Relaxed structures from a DFT study of a Si dangling bond (backed by three Si, a centre of the Pb family) near the interface of SiO2 on Si0.75Ge0.25(110) strained to Si

They can include metastable forms and reference structures, such as a clean host or a free molecule. Learned potentials proposed many of the starting structures, and made any amorphous part.

A reaction's end (Ge24H7O73Si128, net moment 1 μB), relaxed in r2SCAN:
232
Lattice="10.8886 0 0 0 11.5491 0 -0.1192 0.8476 31.2664" pbc="T T T"
Si 1.525 0.337 0.643
Si 1.478 4.092 0.58
Si 7.968 6.113 0.639
Si 1.481 7.89 0.633
Si 7.96 2.164 0.664
Si 2.858 6.008 0.708
Si 2.904 2.231 0.808
Si 6.715 4.146 0.837
Si 6.67 8.049 0.805
Si 2.676 9.879 0.833
Si 8.043 9.954 0.789
Si 6.62 0.249 0.87
Si 0.005 0.301 2.51
Si 9.497 2.201 2.491
Si -0.003 4.129 2.481
Si 9.48 6.037 2.483
Ge 0.015 7.953 2.557
Si 9.527 9.924 2.603
Si 4.026 6.052 2.735
Si 3.992 9.913 2.734
Si 5.344 0.261 2.802
Si 4.056 2.201 2.812
Ge 5.42 4.137 2.809
Ge 5.392 8.002 2.786
Si 1.24 0.272 4.547
Si 8.155 2.199 4.488
Si 1.28 4.169 4.503
Si 8.195 6.052 4.511
Si 6.785 0.292 4.632
Si 2.665 6.054 4.621
Si 1.298 7.954 4.606
Ge 8.188 9.907 4.601
Ge 2.608 2.208 4.657
Si 6.854 4.138 4.672
Si 6.819 7.954 4.669
Ge 2.647 9.907 4.675
Si 10.852 0.25 6.516
Ge 9.466 2.174 6.495
Ge -0.023 4.156 6.507
Si 4.078 6.05 6.519
Si 9.496 6.095 6.478
Si 5.456 0.261 6.574
Ge 4.072 2.211 6.602
Si 5.464 4.149 6.565
Si -0.025 7.985 6.551
Si 5.433 7.977 6.576
Si 4.082 9.903 6.596
Si 9.512 9.894 6.582
Ge 8.123 6.066 8.434
Ge 1.343 0.271 8.481
Si 6.79 0.271 8.501
Si 2.7 2.224 8.543
Si 8.125 2.194 8.481
Si 1.334 4.112 8.489
Si 6.773 4.106 8.501
Ge 2.716 6.055 8.486
Si 1.336 8 8.484
Si 6.749 8.01 8.529
Si 2.735 9.878 8.525
Si 8.146 9.903 8.501
Si 9.489 2.192 10.405
Si -0.012 4.09 10.418
Si 4.077 6.089 10.439
Ge 9.542 6.065 10.409
Si 0.016 8.022 10.439
Si 9.513 9.904 10.419
Si -0.035 11.824 10.447
Si 4.012 2.205 10.476
Ge 5.417 4.128 10.468
Si 5.43 7.991 10.485
Si 4.035 9.867 10.489
Ge 5.406 11.818 10.456
Si 8.134 2.195 12.333
Si 2.68 2.191 12.406
Si 1.32 4.105 12.358
Si 6.783 4.097 12.423
Ge 2.677 6.068 12.361
Ge 8.136 6.056 12.395
Si 1.308 8.023 12.415
Si 6.746 7.996 12.442
Si 2.707 9.904 12.434
Ge 8.164 9.902 12.392
Si 1.344 11.809 12.37
Si 6.777 11.837 12.411
Si 4.058 2.173 14.316
Ge 9.521 2.22 14.265
Si 5.426 4.075 14.341
Si 0.009 4.154 14.303
Ge 4.103 6.069 14.337
Si 9.531 6.066 14.318
Si 5.42 11.828 14.333
Si -0.026 7.983 14.364
Si 5.427 8.037 14.401
Si 4.032 9.923 14.403
Si 9.489 9.869 14.38
Ge 0.018 11.785 14.361
Si 1.46 4.1 16.157
Ge 8.076 6.058 16.206
Si 2.781 2.168 16.275
Ge 8.2 2.195 16.283
Si 6.739 4.094 16.28
Si 2.732 6.036 16.268
Si 8.084 9.912 16.267
Si 6.756 11.828 16.266
Ge 1.312 7.974 16.372
Si 6.694 8.024 16.394
Si 2.715 9.926 16.393
Si 1.354 11.85 16.352
Si 0.184 4.195 18.066
Si 9.518 5.944 18.059
Si 4.116 2.183 18.23
Si 9.665 2.325 18.191
Si 4.035 5.998 18.208
Si 9.418 9.965 18.175
Si 5.459 11.801 18.228
Si 5.442 4.115 18.253
Si 10.674 7.972 18.26
Si -0.032 11.811 18.28
Si 5.295 7.95 18.373
Si 4.007 9.978 18.399
H 3.19 2.168 19.403
O 8.63 2.758 19.403
O 8.603 5.512 19.368
O 1.041 4.342 19.483
O 6.452 11.742 19.546
O 6.388 4.115 19.613
O 3.085 6.017 19.553
O 8.525 10.085 19.561
O 0.854 11.582 19.651
O 6.112 7.675 19.802
O 3.13 10.277 19.777
Si 7.969 4.137 19.95
Si 1.908 5.343 20.422
Si 0.279 7.921 20.545
Si 7.439 10.858 20.468
Si 1.776 10.646 20.604
O 1.005 6.54 21.027
O 1.083 9.248 21.021
H 9.843 7.96 21.193
Si 6.109 8.198 21.328
O 6.652 9.723 21.313
O 8.285 4.144 21.508
O 8.126 11.878 21.515
O 2.526 4.496 21.637
O 4.619 8.237 21.98
O 1.971 11.457 21.978
O 6.976 7.222 22.31
O 4.982 3.982 22.547
O 3.131 2.095 22.589
Si 3.386 3.688 22.708
Si 7.735 0.837 23
O 6.649 2.023 22.97
Si 8.743 4.612 22.964
O 9.186 6.178 23.038
Si 2.115 0.981 23.177
O 9.991 3.732 23.462
Si 8.089 7.284 23.505
Si 6.108 3.411 23.579
Si 4.425 8.345 23.587
O 0.745 1.704 23.658
O 8.4 8.879 23.684
O 9.066 1.28 23.774
O 7.385 4.375 23.839
O 7.03 11.185 23.788
O 3.174 9.273 23.97
Si 10.239 2.301 24.186
O 2.954 4.081 24.227
O 4.093 6.857 24.163
O 5.792 8.953 24.233
Si 7.205 9.73 24.419
O 2.723 11.78 24.485
H 0.373 9.255 24.891
O 0.808 10.109 24.915
O 5.345 3.24 25.009
Si 2.415 10.271 24.998
O 7.806 6.855 25.063
Si 3.907 3.798 25.515
Si 3.62 6.678 25.708
O 10.14 2.546 25.793
O 2.02 6.938 25.871
O 7.542 9.943 25.987
O 10.293 7.162 26.085
O 9.069 4.89 26.337
O 4.038 5.224 26.275
Si 8.813 6.487 26.283
O 3.231 2.706 26.469
O 4.43 7.816 26.501
O 2.954 10.01 26.512
H 6.442 12.202 26.479
Si 0.796 7.069 26.92
Si 9.474 3.45 26.958
Si 6.716 10.877 27.039
Si 4.088 9.17 27.308
O 5.36 10.12 27.42
O 8.151 2.795 27.643
O 8.167 7.067 27.645
O 1.413 1.363 27.812
O 0.986 8.385 27.821
Si 2.664 2.37 27.928
O 0.814 5.849 27.953
O 10.491 3.613 28.21
O 7.52 11.015 28.43
O 9.909 12.101 28.576
O 2.187 3.73 28.672
O 9.693 9.5 28.719
O 3.797 1.642 28.813
Si 0.782 4.514 28.836
O 3.765 8.619 28.805
Si 7.528 3.367 29.029
O 7.561 4.966 28.977
Si 7.49 6.562 29.016
Si 0.372 9.233 29.034
Si 0.583 12.173 28.975
O 5.977 2.956 29.136
O 5.947 7.061 29.108
O 1.145 10.657 29.111
Si 8.958 10.895 29.099
H 3.564 10.94 29.529
H 4.231 10.868 29.836
Si 4.819 2.18 29.935
Si 4.753 7.87 29.853
O 8.359 2.875 30.344
O 8.353 7.055 30.31
O 0.72 1.362 30.41
O 0.539 4.858 30.398
O 0.525 8.539 30.485
O 3.823 6.864 30.717
O 8.858 10.963 30.706
O 5.502 0.997 30.803
O 5.462 8.966 30.82
O 3.985 3.142 30.932
H 5.63 5.017 30.983

A reaction's end (Ge24H7O73Si128, net moment 1 μB), relaxed in r2SCAN under constraints:
232
Lattice="10.8886 0 0 0 11.5491 0 -0.1192 0.8476 31.2664" pbc="T T T"
Si 1.502 0.343 0.624
Si 1.486 4.114 0.564
Si 7.98 6.107 0.637
Si 1.473 7.915 0.646
Si 7.956 2.184 0.653
Si 2.858 6.04 0.682
Si 2.731 9.9 0.709
Si 2.89 2.239 0.789
Si 6.705 4.158 0.84
Si 6.702 8.046 0.843
Si 8.053 9.959 0.8
Si 6.639 0.263 0.892
Si 0.009 0.316 2.509
Si 9.508 2.22 2.472
Si 0.015 4.143 2.475
Si 9.498 6.048 2.474
Ge 0.02 7.972 2.566
Si 9.533 9.941 2.611
Si 4.029 6.06 2.713
Si 3.99 9.922 2.699
Si 5.347 0.266 2.808
Si 4.049 2.201 2.796
Ge 5.412 4.14 2.808
Ge 5.392 8.01 2.798
Si 1.24 0.284 4.547
Si 8.162 2.208 4.474
Si 1.288 4.177 4.501
Si 8.2 6.061 4.5
Si 6.788 0.303 4.635
Si 2.67 6.063 4.606
Si 1.3 7.96 4.609
Ge 2.646 9.916 4.642
Ge 8.187 9.918 4.602
Ge 2.614 2.215 4.652
Si 6.859 4.144 4.662
Si 6.823 7.962 4.674
Si 10.852 0.258 6.513
Ge 9.468 2.183 6.487
Ge -0.02 4.164 6.502
Si 4.081 6.056 6.508
Si 9.497 6.101 6.471
Si 5.458 0.27 6.573
Ge 4.076 2.22 6.597
Si 5.47 4.157 6.558
Si -0.024 7.992 6.552
Si 5.434 7.985 6.575
Si 4.082 9.911 6.569
Si 9.513 9.902 6.581
Ge 8.123 6.072 8.428
Ge 1.344 0.278 8.476
Si 6.791 0.276 8.499
Si 2.701 2.231 8.538
Si 8.125 2.2 8.473
Si 1.334 4.118 8.486
Si 6.774 4.113 8.496
Ge 2.717 6.06 8.477
Si 1.337 8.006 8.48
Si 6.749 8.016 8.528
Si 2.737 9.884 8.506
Si 8.146 9.908 8.5
Si 9.489 2.196 10.398
Si -0.013 4.095 10.415
Si 4.076 6.093 10.434
Ge 9.542 6.07 10.404
Si 0.017 8.026 10.436
Si 9.513 9.908 10.417
Si -0.035 11.828 10.442
Si 4.012 2.21 10.472
Ge 5.417 4.133 10.463
Si 5.429 7.995 10.482
Si 4.035 9.871 10.475
Ge 5.405 11.823 10.453
Si 8.133 2.198 12.327
Si 2.679 2.193 12.402
Si 1.318 4.108 12.357
Si 6.782 4.1 12.418
Ge 2.677 6.07 12.357
Ge 8.135 6.059 12.392
Si 1.307 8.025 12.412
Si 6.744 7.998 12.439
Si 2.707 9.906 12.424
Ge 8.162 9.905 12.39
Si 1.343 11.812 12.364
Si 6.776 11.84 12.408
Si 4.056 2.175 14.311
Ge 9.519 2.221 14.259
Si 5.425 4.076 14.337
Si 0.008 4.155 14.303
Ge 4.1 6.07 14.336
Si 9.529 6.067 14.317
Si 5.419 11.829 14.33
Si -0.028 7.984 14.361
Si 5.426 8.037 14.398
Si 4.031 9.924 14.395
Si 9.486 9.87 14.379
Ge 0.016 11.785 14.354
Si 1.456 4.1 16.16
Ge 8.077 6.056 16.208
Si 2.777 2.169 16.27
Ge 8.2 2.195 16.278
Si 6.738 4.093 16.275
Si 2.727 6.036 16.269
Si 8.08 9.911 16.265
Si 1.352 11.85 16.344
Si 6.755 11.829 16.263
Ge 1.307 7.974 16.369
Si 6.692 8.021 16.392
Si 2.712 9.925 16.385
Si 0.187 4.193 18.077
Si 9.516 5.939 18.065
Si 4.112 2.18 18.224
Si 9.664 2.324 18.188
Si 5.438 4.11 18.245
Si 4.03 5.992 18.209
Si 9.413 9.966 18.174
Si 5.454 11.798 18.223
Si 10.666 7.971 18.258
Si -0.035 11.81 18.272
Si 5.289 7.945 18.368
Si 4.003 9.974 18.39
H 3.186 2.168 19.398
O 8.623 2.751 19.396
O 8.601 5.504 19.373
O 1.044 4.335 19.495
O 6.441 11.737 19.543
O 6.382 4.11 19.607
O 3.093 6 19.564
O 8.526 10.096 19.564
O 0.854 11.581 19.641
O 6.107 7.67 19.795
O 3.127 10.271 19.769
Si 7.961 4.127 19.948
Si 1.909 5.34 20.435
Si 0.275 7.921 20.541
Si 7.43 10.858 20.469
Si 1.773 10.645 20.595
O 1.003 6.543 21.022
O 1.077 9.249 21.015
H 9.838 7.959 21.189
Si 6.114 8.186 21.323
O 6.649 9.714 21.307
O 8.265 4.123 21.509
O 8.103 11.886 21.518
O 2.515 4.512 21.67
O 4.632 8.213 21.994
O 1.969 11.458 21.967
O 6.993 7.206 22.289
O 3.11 2.099 22.587
O 4.967 3.981 22.577
Si 3.371 3.688 22.735
Si 7.715 0.829 23.009
O 6.626 2.014 23.002
Si 8.734 4.595 22.96
O 9.195 6.155 23.023
Si 2.1 0.978 23.169
O 9.979 3.711 23.456
Si 8.107 7.272 23.483
Si 6.097 3.41 23.605
Si 4.45 8.329 23.602
O 8.426 8.866 23.645
O 0.725 1.687 23.654
O 9.046 1.266 23.788
O 7.381 4.37 23.845
O 7.017 11.161 23.778
O 3.214 9.278 23.978
Si 10.223 2.285 24.189
O 4.108 6.852 24.197
O 5.83 8.911 24.241
O 2.943 4.054 24.264
Si 7.237 9.707 24.402
O 2.708 11.777 24.476
H 0.372 9.223 24.837
O 0.799 10.083 24.832
O 5.345 3.252 25.042
O 7.823 6.857 25.046
Si 2.399 10.264 24.974
Si 3.901 3.789 25.554
Si 3.607 6.679 25.734
O 10.129 2.541 25.796
O 2.004 6.941 25.855
O 7.621 9.926 25.957
O 10.29 7.176 26.103
O 9.077 4.895 26.334
O 4.012 5.222 26.305
Si 8.814 6.491 26.279
O 3.257 2.684 26.519
O 2.879 10.007 26.506
H 6.65 12.244 26.469
O 4.382 7.82 26.558
Si 0.798 7.056 26.925
Si 9.462 3.45 26.957
Si 6.778 10.88 26.979
O 5.335 10.216 27.159
Si 4.081 9.239 27.27
O 8.126 2.808 27.627
O 8.149 7.061 27.634
O 1.377 1.339 27.806
O 0.829 5.805 27.92
O 1.01 8.345 27.864
Si 2.643 2.324 27.956
O 10.468 3.601 28.221
O 7.486 10.895 28.432
O 9.87 12.055 28.557
O 2.166 3.685 28.698
O 9.691 9.453 28.719
Si 0.772 4.493 28.835
O 3.846 8.821 28.824
O 3.736 1.565 28.877
Si 7.473 3.371 29.003
O 7.463 4.971 28.951
Si 7.455 6.57 29.001
Si 0.543 12.151 28.971
O 5.931 2.914 29.087
O 5.931 7.12 29.085
Si 0.369 9.208 29.052
O 1.121 10.643 29.132
Si 8.936 10.837 29.094
H 4.825 10.938 29.448
Si 4.763 7.951 29.845
Si 4.796 2.16 29.941
O 8.313 2.897 30.32
O 8.332 7.033 30.298
O 0.663 1.357 30.402
O 0.531 4.873 30.39
O 0.502 8.527 30.51
O 3.777 6.946 30.652
O 8.846 10.932 30.699
O 5.507 1.023 30.84
H 3.567 10.769 30.833
O 3.979 3.155 30.921
O 5.495 8.968 30.866
H 5.619 5.047 30.984

A reaction's end (Ge24H7O73Si128, net moment 1 μB), relaxed in r2SCAN:
232
Lattice="10.8886 0 0 0 11.5491 0 -0.1192 0.8476 31.2664" pbc="T T T"
Si 1.522 0.337 0.64
Si 1.476 4.091 0.577
Si 7.967 6.112 0.637
Si 1.477 7.889 0.629
Si 7.958 2.163 0.662
Si 2.855 6.007 0.704
Si 2.902 2.23 0.805
Si 6.714 4.146 0.834
Si 6.669 8.047 0.803
Si 2.67 9.879 0.83
Si 8.041 9.953 0.786
Si 6.619 0.249 0.868
Si 0.003 0.301 2.507
Si 9.495 2.201 2.489
Si -0.004 4.128 2.478
Si 9.478 6.037 2.481
Ge 0.012 7.952 2.554
Si 9.525 9.924 2.6
Si 4.024 6.052 2.731
Si 3.99 9.913 2.729
Si 5.342 0.26 2.799
Si 4.054 2.2 2.809
Ge 5.418 4.137 2.806
Ge 5.389 8.001 2.783
Si 1.238 0.271 4.544
Si 8.152 2.198 4.485
Si 1.278 4.168 4.5
Si 8.193 6.052 4.508
Si 6.782 0.291 4.629
Si 2.663 6.053 4.618
Si 1.296 7.953 4.603
Ge 8.185 9.906 4.598
Ge 2.606 2.207 4.654
Si 6.852 4.137 4.67
Si 6.817 7.953 4.667
Ge 2.645 9.907 4.671
Si 10.85 0.249 6.512
Ge 9.464 2.174 6.492
Ge -0.026 4.156 6.504
Si 4.076 6.049 6.516
Si 9.494 6.095 6.475
Si 10.862 7.985 6.548
Si 5.453 0.261 6.571
Ge 4.069 2.211 6.599
Si 5.461 4.149 6.562
Si 5.431 7.977 6.573
Si 4.08 9.902 6.593
Si 9.51 9.894 6.579
Ge 8.12 6.066 8.431
Ge 1.34 0.27 8.478
Si 6.788 0.27 8.498
Si 2.697 2.223 8.54
Si 8.122 2.194 8.477
Si 1.332 4.111 8.487
Si 6.77 4.106 8.498
Ge 2.713 6.055 8.483
Si 1.333 8 8.481
Si 6.747 8.01 8.526
Si 2.733 9.877 8.522
Si 8.144 9.902 8.498
Si 9.486 2.191 10.402
Si -0.015 4.09 10.415
Si 4.074 6.089 10.436
Ge 9.54 6.065 10.406
Si 0.013 8.022 10.436
Si 9.51 9.903 10.416
Si -0.038 11.823 10.444
Si 4.01 2.205 10.473
Ge 5.415 4.128 10.465
Si 5.428 7.991 10.482
Si 4.033 9.866 10.485
Ge 5.403 11.818 10.453
Si 8.132 2.194 12.33
Si 2.677 2.19 12.403
Si 1.317 4.104 12.356
Si 6.781 4.096 12.42
Ge 2.675 6.067 12.358
Ge 8.133 6.056 12.392
Si 1.306 8.022 12.412
Si 6.743 7.996 12.439
Si 2.704 9.903 12.431
Ge 8.161 9.902 12.389
Si 1.341 11.809 12.367
Si 6.775 11.837 12.409
Si 4.055 2.173 14.313
Ge 9.518 2.219 14.262
Si 5.424 4.074 14.338
Si 0.007 4.154 14.3
Ge 4.1 6.069 14.334
Si 9.528 6.066 14.315
Si 5.418 11.827 14.331
Si -0.028 7.983 14.361
Si 5.425 8.037 14.398
Si 4.03 9.923 14.4
Si 9.486 9.868 14.377
Ge 0.016 11.784 14.358
Si 1.458 4.099 16.155
Ge 8.074 6.057 16.203
Si 2.778 2.168 16.273
Ge 8.197 2.194 16.28
Si 6.736 4.094 16.277
Si 2.73 6.036 16.265
Si 8.081 9.911 16.263
Si 1.352 11.849 16.349
Si 6.754 11.828 16.263
Ge 1.31 7.974 16.369
Si 6.692 8.023 16.391
Si 2.713 9.925 16.39
Si 0.182 4.194 18.064
Si 9.515 5.943 18.055
Si 4.114 2.182 18.227
Si 9.663 2.324 18.188
Si 4.033 5.997 18.205
Si 9.415 9.964 18.171
Si 5.457 11.8 18.225
Si 5.44 4.114 18.25
Si 10.671 7.971 18.257
Si -0.035 11.81 18.277
Si 5.293 7.949 18.37
Si 4.004 9.977 18.396
H 3.188 2.168 19.4
O 8.627 2.757 19.399
O 8.601 5.511 19.364
O 1.039 4.341 19.48
O 6.449 11.741 19.543
O 6.386 4.115 19.61
O 3.083 6.015 19.55
O 8.522 10.084 19.558
O 0.851 11.582 19.648
O 6.11 7.674 19.799
O 3.127 10.276 19.774
Si 7.966 4.136 19.947
Si 1.906 5.342 20.42
Si 0.277 7.92 20.541
Si 7.436 10.857 20.465
Si 1.773 10.646 20.601
O 1.003 6.539 21.024
O 1.08 9.247 21.018
H 9.84 7.958 21.189
Si 6.107 8.197 21.325
O 6.649 9.722 21.31
O 8.283 4.143 21.505
O 8.123 11.877 21.512
O 2.523 4.495 21.634
O 4.617 8.236 21.977
O 1.969 11.457 21.975
O 6.974 7.221 22.308
O 4.979 3.981 22.544
O 3.128 2.094 22.586
Si 3.384 3.687 22.705
Si 7.733 0.836 22.997
O 6.647 2.023 22.967
Si 8.741 4.612 22.96
O 9.184 6.177 23.035
Si 2.113 0.98 23.174
O 9.989 3.731 23.459
Si 8.087 7.284 23.502
Si 6.106 3.41 23.576
Si 4.423 8.344 23.584
O 0.743 1.703 23.655
O 8.398 8.878 23.681
O 9.065 1.28 23.77
O 7.383 4.375 23.836
O 7.029 11.185 23.785
O 3.171 9.271 23.967
Si 10.237 2.3 24.183
O 2.952 4.079 24.225
O 4.091 6.856 24.16
O 5.789 8.953 24.23
Si 7.202 9.73 24.416
O 2.721 11.779 24.482
H 0.371 9.254 24.885
O 0.806 10.109 24.913
O 5.343 3.239 25.006
Si 2.413 10.27 24.995
O 7.804 6.855 25.061
Si 3.906 3.797 25.512
Si 3.618 6.677 25.705
O 10.138 2.545 25.79
O 2.018 6.937 25.869
O 7.54 9.942 25.983
O 10.291 7.161 26.083
O 9.066 4.889 26.334
O 4.036 5.223 26.272
Si 8.811 6.487 26.28
O 3.229 2.705 26.467
O 4.428 7.815 26.499
O 2.952 10.009 26.509
H 6.439 12.201 26.475
Si 0.795 7.068 26.917
Si 9.472 3.449 26.956
Si 6.714 10.877 27.035
Si 4.086 9.17 27.306
O 5.358 10.12 27.418
O 8.149 2.794 27.641
O 8.165 7.067 27.642
O 1.411 1.363 27.809
O 0.983 8.385 27.818
Si 2.663 2.369 27.926
O 0.813 5.848 27.951
O 10.49 3.612 28.207
O 7.518 11.015 28.427
O 9.906 12.101 28.573
O 2.185 3.729 28.669
O 9.69 9.5 28.716
O 3.795 1.641 28.811
Si 0.78 4.513 28.834
O 3.764 8.619 28.802
Si 7.526 3.366 29.027
O 7.561 4.965 28.975
Si 7.488 6.562 29.014
Si 0.369 9.233 29.031
Si 0.581 12.173 28.972
O 5.974 2.957 29.132
O 5.945 7.059 29.104
O 1.142 10.656 29.11
Si 8.955 10.895 29.096
H 3.558 10.929 29.555
Si 4.752 7.869 29.85
H 4.244 10.872 29.823
Si 4.818 2.18 29.932
O 8.357 2.874 30.342
O 8.351 7.055 30.308
O 0.717 1.362 30.407
O 0.537 4.857 30.396
O 0.521 8.538 30.482
O 3.82 6.864 30.713
O 8.855 10.962 30.703
O 5.503 0.998 30.8
O 5.461 8.963 30.817
O 3.983 3.142 30.929
H 5.629 5.017 30.98

A reaction's end (Ge24H7O73Si128, net moment 1 μB), relaxed in r2SCAN:
232
Lattice="10.8886 0 0 0 11.5491 0 -0.1192 0.8476 31.2664" pbc="T T T"
Si 1.501 4.105 0.548
Si 1.459 0.35 0.607
Si 7.94 2.172 0.621
Si 7.977 6.081 0.622
Si 1.428 7.894 0.64
Si 2.649 9.893 0.641
Si 2.854 6.048 0.668
Si 2.893 2.214 0.771
Si 6.689 4.143 0.831
Si 8.056 9.946 0.814
Si 6.631 0.243 0.87
Si 6.716 8.025 0.858
H 4.926 9.882 1.195
Si -0.005 0.316 2.505
Si 9.491 2.215 2.456
Si 0.018 4.128 2.461
Si 9.492 6.028 2.467
Si 4.085 9.918 2.535
Ge 0.008 7.955 2.573
Si 9.538 9.932 2.616
Si 4.018 6.044 2.708
Si 5.366 0.31 2.812
Si 4.038 2.21 2.79
Ge 5.41 4.135 2.805
Ge 5.421 7.948 2.828
Si 1.257 0.273 4.521
Si 8.168 2.206 4.47
Si 1.281 4.166 4.496
Si 8.21 6.043 4.502
Si 6.794 0.306 4.641
Ge 2.613 2.211 4.649
Si 2.669 6.046 4.604
Si 1.312 7.95 4.597
Ge 2.674 9.9 4.596
Ge 8.186 9.912 4.602
Si 6.855 4.136 4.662
Si 6.84 7.944 4.702
Si -0.017 0.24 6.497
Ge 9.482 2.171 6.478
Ge -0.015 4.155 6.504
Si 4.083 6.048 6.507
Si 9.508 6.095 6.47
Si -0.012 7.989 6.544
Si 4.089 9.903 6.547
Si 5.461 0.263 6.572
Ge 4.078 2.212 6.594
Si 5.471 4.149 6.558
Si 5.438 7.974 6.585
Si 9.519 9.895 6.576
Ge 8.13 6.068 8.426
Ge 1.351 0.27 8.469
Si 6.796 0.269 8.498
Si 2.706 2.224 8.536
Si 8.135 2.19 8.466
Si 1.341 4.111 8.486
Si 6.783 4.105 8.491
Ge 2.722 6.055 8.477
Si 1.343 8.002 8.476
Si 6.755 8.011 8.534
Si 2.745 9.878 8.491
Si 8.153 9.902 8.498
Si 9.494 2.19 10.395
Si -0.008 4.089 10.414
Si 4.083 6.088 10.433
Ge 9.548 6.066 10.403
Si 0.023 8.023 10.433
Si 9.518 9.903 10.416
Si -0.028 11.822 10.438
Si 4.018 2.205 10.469
Ge 5.425 4.127 10.459
Si 5.435 7.991 10.486
Si 4.039 9.866 10.467
Ge 5.411 11.817 10.452
Si 8.138 2.194 12.325
Si 2.684 2.19 12.399
Si 1.323 4.104 12.356
Si 6.787 4.096 12.416
Ge 2.683 6.066 12.356
Ge 8.14 6.056 12.39
Si 1.313 8.022 12.41
Si 6.749 7.995 12.442
Si 2.713 9.902 12.418
Ge 8.168 9.901 12.391
Si 1.349 11.808 12.361
Si 6.781 11.836 12.407
Si 4.061 2.173 14.31
Ge 9.524 2.219 14.258
Si 5.43 4.074 14.336
Si 0.013 4.154 14.302
Ge 4.104 6.068 14.337
Si 9.534 6.065 14.315
Si 5.423 11.827 14.329
Si -0.023 7.982 14.359
Si 5.431 8.035 14.401
Si 4.035 9.921 14.393
Si 9.491 9.867 14.38
Ge 0.021 11.783 14.352
Si 1.459 4.1 16.161
Ge 8.084 6.055 16.207
Si 2.781 2.168 16.268
Ge 8.206 2.194 16.278
Si 6.744 4.092 16.274
Si 2.731 6.036 16.271
Si 8.084 9.91 16.268
Si 1.355 11.849 16.343
Si 6.76 11.828 16.261
Ge 1.31 7.974 16.37
Si 6.697 8.02 16.395
Si 2.715 9.924 16.383
Si 0.193 4.194 18.08
Si 9.522 5.941 18.066
Si 4.115 2.18 18.221
Si 9.669 2.327 18.19
Si 5.444 4.11 18.244
Si 4.036 5.991 18.212
Si 9.414 9.97 18.181
Si 5.457 11.8 18.218
Si 10.669 7.975 18.26
Si -0.031 11.812 18.273
Si 5.293 7.947 18.371
Si 4.008 9.976 18.387
H 3.191 2.167 19.396
O 8.63 2.754 19.4
O 8.603 5.506 19.372
O 1.049 4.338 19.5
O 6.442 11.742 19.54
O 6.386 4.109 19.606
O 3.103 5.994 19.569
O 8.527 10.103 19.571
O 0.86 11.585 19.64
O 6.103 7.676 19.803
O 3.134 10.275 19.766
Si 7.965 4.13 19.95
Si 1.915 5.341 20.44
Si 0.284 7.927 20.542
Si 7.427 10.866 20.472
Si 1.782 10.65 20.594
O 1.012 6.549 21.023
O 1.088 9.255 21.017
H 9.849 7.965 21.192
Si 6.108 8.196 21.33
O 6.642 9.725 21.311
O 8.267 4.131 21.511
O 8.091 11.898 21.522
O 2.515 4.516 21.68
O 4.627 8.219 22.002
O 1.984 11.468 21.963
O 6.99 7.221 22.298
O 3.12 2.108 22.603
O 4.968 3.997 22.591
Si 3.373 3.699 22.75
Si 7.71 0.842 23.015
O 6.618 2.024 23.018
Si 8.736 4.607 22.961
O 9.193 6.17 23.023
Si 2.104 0.985 23.169
O 9.985 3.728 23.456
Si 8.105 7.284 23.49
O 0.726 1.697 23.639
Si 6.097 3.425 23.619
Si 4.446 8.341 23.61
O 8.421 8.878 23.664
O 9.047 1.283 23.78
O 7.386 4.38 23.849
O 7.024 11.174 23.793
O 3.204 9.283 23.983
Si 10.228 2.297 24.181
O 4.122 6.868 24.222
O 5.822 8.932 24.246
O 2.943 4.068 24.278
Si 7.23 9.72 24.418
O 2.695 11.781 24.481
H 0.359 9.223 24.821
O 0.782 10.084 24.821
O 7.822 6.86 25.05
Si 2.381 10.267 24.975
O 5.347 3.279 25.059
Si 3.899 3.808 25.571
O 10.14 2.543 25.789
Si 3.615 6.706 25.757
O 2.012 6.974 25.861
O 7.587 9.93 25.981
O 10.294 7.167 26.108
O 9.079 4.892 26.326
O 4.005 5.242 26.326
Si 8.815 6.487 26.278
H 6.679 0.726 26.473
O 3.258 2.69 26.528
O 2.846 10.012 26.512
O 4.382 7.854 26.586
Si 9.466 3.449 26.949
Si 0.803 7.051 26.929
Si 6.758 10.91 26.991
O 5.289 10.305 27.169
Si 4.069 9.282 27.283
O 8.126 2.809 27.609
O 8.149 7.051 27.634
O 1.367 1.313 27.795
O 0.871 5.777 27.895
O 0.987 8.329 27.887
Si 2.642 2.288 27.954
O 10.471 3.598 28.214
O 7.45 10.903 28.452
O 9.841 12.049 28.545
O 2.167 3.641 28.717
O 9.65 9.446 28.712
Si 0.786 4.476 28.827
O 3.863 8.898 28.846
O 3.732 1.498 28.856
O 7.368 4.962 28.904
Si 7.451 3.364 28.976
Si 7.431 6.559 28.987
Si 0.513 12.146 28.962
O 5.93 2.844 29.068
O 5.928 7.163 29.08
Si 0.324 9.195 29.061
Si 8.907 10.835 29.097
O 1.072 10.632 29.151
Si 4.798 2.083 29.922
Si 4.765 7.993 29.85
O 8.314 2.933 30.292
O 8.332 6.974 30.284
O 0.631 1.378 30.38
O 0.543 4.877 30.376
O 0.443 8.499 30.515
O 3.771 6.98 30.638
H 3.393 10.757 30.704
O 8.838 10.929 30.704
O 5.511 0.936 30.806
O 3.993 3.079 30.913
O 5.504 8.986 30.887
H 5.59 5.039 30.985
